Relaxed structures from a DFT study of Ti(C6H6) adsorbed on Al-terminated Al3Ti(110)

They can include metastable forms and reference structures, such as a clean host or a free molecule. Learned potentials proposed many of the starting structures, and made any amorphous part.

A slab (Al66C6H6Ti19, net moment 1 μB), relaxed in rev-vdW-DF2 with the first 48 atoms held:
97
Lattice="10.842 0 0 -2.7105 12.9145 0 0 0 25" pbc="T T F"
Al 1.355 2.152 6
Al 4.066 2.152 6
Al 6.776 2.152 6
Al 9.487 2.152 6
Al -1.355 6.457 6
Al 1.355 6.457 6
Al 4.066 6.457 6
Al 6.776 6.457 6
Al -1.355 10.762 6
Al 1.355 10.762 6
Al 4.066 10.762 6
Al 6.776 10.762 6
Al 0 0 7.355
Ti 2.711 0 7.355
Al 5.421 0 7.355
Ti 8.132 0 7.355
Ti 0 4.305 7.355
Al 2.71 4.305 7.355
Ti 5.421 4.305 7.355
Al 8.132 4.305 7.355
Al 0 8.61 7.355
Ti 2.711 8.61 7.355
Al 5.421 8.61 7.355
Ti 8.131 8.61 7.355
Al 1.355 2.152 8.71
Al 4.066 2.152 8.71
Al 6.776 2.152 8.71
Al 9.487 2.152 8.71
Al -1.355 6.457 8.71
Al 1.355 6.457 8.71
Al 4.066 6.457 8.71
Al 6.776 6.457 8.71
Al -1.355 10.762 8.71
Al 1.355 10.762 8.71
Al 4.066 10.762 8.71
Al 6.776 10.762 8.71
Ti 0 0 10.066
Al 2.711 0 10.066
Ti 5.421 0 10.066
Al 8.132 0 10.066
Al 0 4.305 10.066
Ti 2.71 4.305 10.066
Al 5.421 4.305 10.066
Ti 8.132 4.305 10.066
Ti 0 8.61 10.066
Al 2.711 8.61 10.066
Ti 5.421 8.61 10.066
Al 8.131 8.61 10.066
Al 1.349 2.145 11.405
Al 4.064 2.141 11.411
Al 6.778 2.142 11.411
Al 9.493 2.146 11.404
Al -1.349 6.465 11.405
Al 1.349 6.464 11.404
Al 4.064 6.468 11.411
Al 6.778 6.468 11.411
Al -1.355 10.762 11.409
Al 1.356 10.763 11.409
Al 4.066 10.762 11.411
Al 6.775 10.761 11.409
Ti 5.421 4.305 12.655
Ti 2.712 0.012 12.793
Ti 8.129 0.011 12.792
Ti 0 4.305 12.797
Ti 2.712 8.598 12.792
Ti 8.129 8.598 12.793
Al 0 8.619 12.949
Al 8.13 12.905 12.949
Al 5.42 0.003 12.964
Al 2.715 4.305 12.969
Al 8.126 4.305 12.969
Al 5.421 8.607 12.964
Al 1.342 2.144 14.06
Al 4.054 2.13 14.107
Al 6.785 2.13 14.105
Al 9.498 2.144 14.059
Al -1.343 6.465 14.06
Al 1.343 6.465 14.059
Al 4.055 6.48 14.105
Al 6.786 6.479 14.107
Al -1.356 10.762 14.066
Al 1.357 10.763 14.066
Al 4.065 10.762 14.067
Al 6.774 10.761 14.066
Ti 5.418 4.304 15.269
C 4.668 3.089 17.1
C 6.108 3.06 17.109
C 4.717 5.546 17.106
C 6.157 5.517 17.106
H 6.633 2.108 17.169
H 4.104 2.159 17.157
C 4.001 4.332 17.176
C 6.823 4.274 17.184
H 7.915 4.252 17.187
H 2.909 4.354 17.172
H 6.721 6.448 17.167
H 4.192 6.499 17.165

A slab (Al66C6H6Ti19), relaxed in rev-vdW-DF2 with the first 48 atoms held:
97
Lattice="10.842 0 0 -2.7105 12.9145 0 0 0 25" pbc="T T F"
Al 1.355 2.152 6
Al 4.066 2.152 6
Al 6.776 2.152 6
Al 9.487 2.152 6
Al -1.355 6.457 6
Al 1.355 6.457 6
Al 4.066 6.457 6
Al 6.776 6.457 6
Al -1.355 10.762 6
Al 1.355 10.762 6
Al 4.066 10.762 6
Al 6.776 10.762 6
Al 0 0 7.355
Ti 2.711 0 7.355
Al 5.421 0 7.355
Ti 8.132 0 7.355
Ti 0 4.305 7.355
Al 2.71 4.305 7.355
Ti 5.421 4.305 7.355
Al 8.132 4.305 7.355
Al 0 8.61 7.355
Ti 2.711 8.61 7.355
Al 5.421 8.61 7.355
Ti 8.131 8.61 7.355
Al 1.355 2.152 8.71
Al 4.066 2.152 8.71
Al 6.776 2.152 8.71
Al 9.487 2.152 8.71
Al -1.355 6.457 8.71
Al 1.355 6.457 8.71
Al 4.066 6.457 8.71
Al 6.776 6.457 8.71
Al -1.355 10.762 8.71
Al 1.355 10.762 8.71
Al 4.066 10.762 8.71
Al 6.776 10.762 8.71
Ti 0 0 10.066
Al 2.711 0 10.066
Ti 5.421 0 10.066
Al 8.132 0 10.066
Al 0 4.305 10.066
Ti 2.71 4.305 10.066
Al 5.421 4.305 10.066
Ti 8.132 4.305 10.066
Ti 0 8.61 10.066
Al 2.711 8.61 10.066
Ti 5.421 8.61 10.066
Al 8.131 8.61 10.066
Al 6.769 2.131 11.43
Al 9.494 2.132 11.428
Al 1.358 2.152 11.399
Al 4.063 2.152 11.401
Al -1.348 6.479 11.43
Al 1.359 6.458 11.401
Al 4.064 6.457 11.399
Al 6.769 6.478 11.43
Al -1.355 10.762 11.408
Al 1.355 10.762 11.413
Al 4.066 10.762 11.408
Al 6.776 10.762 11.404
Al 8.132 4.304 12.696
Ti 2.711 0 12.783
Ti -0.009 4.302 12.797
Ti 5.432 4.307 12.797
Ti 2.712 8.609 12.783
Ti 8.132 8.63 12.767
Ti 5.422 12.894 12.766
Al 2.711 4.305 12.95
Al 5.433 0.01 12.985
Al 10.833 0.013 12.985
Al -0.01 8.599 12.985
Al 5.432 8.597 12.986
Al 1.36 2.151 14.041
Al 4.067 2.152 14.042
Al 1.356 6.457 14.042
Al 4.064 6.458 14.042
Al 6.795 2.199 14.115
Al 9.468 2.198 14.111
Al 6.797 6.41 14.116
Al 9.47 6.41 14.115
Al -1.349 10.762 14.061
Al 1.357 10.762 14.065
Al 4.062 10.762 14.061
Al 6.777 10.762 14.058
Ti 8.137 4.302 15.336
H 6.883 2.125 17.211
H 9.41 2.125 17.201
C 7.426 3.068 17.161
C 8.867 3.067 17.154
H -0.194 4.294 17.228
C 9.557 4.294 17.241
C 7.426 5.522 17.171
C 8.867 5.522 17.162
H 6.884 6.465 17.225
H 9.411 6.464 17.213
H 5.646 4.295 17.253
C 6.737 4.295 17.255

A slab (Al66C6H6Ti19, net moment 1 μB), relaxed in rev-vdW-DF2 with the first 48 atoms held:
97
Lattice="10.842 0 0 -2.7105 12.9145 0 0 0 25" pbc="T T F"
Al 1.355 2.152 6
Al 4.066 2.152 6
Al 6.776 2.152 6
Al 9.487 2.152 6
Al -1.355 6.457 6
Al 1.355 6.457 6
Al 4.066 6.457 6
Al 6.776 6.457 6
Al -1.355 10.762 6
Al 1.355 10.762 6
Al 4.066 10.762 6
Al 6.776 10.762 6
Al 0 0 7.355
Ti 2.711 0 7.355
Al 5.421 0 7.355
Ti 8.132 0 7.355
Ti 0 4.305 7.355
Al 2.71 4.305 7.355
Ti 5.421 4.305 7.355
Al 8.132 4.305 7.355
Al 0 8.61 7.355
Ti 2.711 8.61 7.355
Al 5.421 8.61 7.355
Ti 8.131 8.61 7.355
Al 1.355 2.152 8.71
Al 4.066 2.152 8.71
Al 6.776 2.152 8.71
Al 9.487 2.152 8.71
Al -1.355 6.457 8.71
Al 1.355 6.457 8.71
Al 4.066 6.457 8.71
Al 6.776 6.457 8.71
Al -1.355 10.762 8.71
Al 1.355 10.762 8.71
Al 4.066 10.762 8.71
Al 6.776 10.762 8.71
Ti 0 0 10.066
Al 2.711 0 10.066
Ti 5.421 0 10.066
Al 8.132 0 10.066
Al 0 4.305 10.066
Ti 2.71 4.305 10.066
Al 5.421 4.305 10.066
Ti 8.132 4.305 10.066
Ti 0 8.61 10.066
Al 2.711 8.61 10.066
Ti 5.421 8.61 10.066
Al 8.131 8.61 10.066
Al 1.355 2.153 11.409
Al 4.065 2.152 11.411
Al 6.775 2.151 11.409
Al 9.486 2.152 11.409
Al 1.353 6.446 11.41
Al 4.067 6.447 11.412
Al 6.782 6.45 11.405
Al 9.479 6.45 11.404
Al -1.362 10.768 11.404
Al 1.353 10.773 11.41
Al 4.067 10.773 11.413
Al 6.782 10.77 11.405
Ti 2.709 8.61 12.655
Ti 0 4.317 12.793
Ti 5.416 4.316 12.793
Ti 8.13 8.61 12.797
Ti 0 12.903 12.792
Ti 5.417 12.903 12.794
Al -0.002 0.01 12.949
Al 8.128 4.295 12.949
Al 2.709 4.308 12.964
Al 0.004 8.61 12.97
Al 5.415 8.61 12.967
Al 2.71 12.912 12.964
Al 1.355 2.154 14.065
Al 4.063 2.152 14.067
Al 6.772 2.152 14.066
Al 9.485 2.152 14.066
Al 1.34 6.432 14.105
Al 4.071 6.438 14.107
Al 6.784 6.45 14.059
Al 9.47 6.448 14.059
Al -1.371 10.771 14.058
Al 1.342 10.789 14.103
Al 4.073 10.78 14.109
Al 6.785 10.769 14.061
Ti 2.686 8.61 15.27
H 1.289 6.485 17.125
C 1.869 7.407 17.08
C 3.308 7.357 17.131
H 0.128 8.699 17.105
C 1.219 8.66 17.139
C 3.394 9.813 17.125
C 1.955 9.863 17.09
H 1.443 10.824 17.137
H 3.816 6.396 17.201
C 4.039 8.559 17.222
H 3.97 10.734 17.196
H 5.13 8.52 17.253
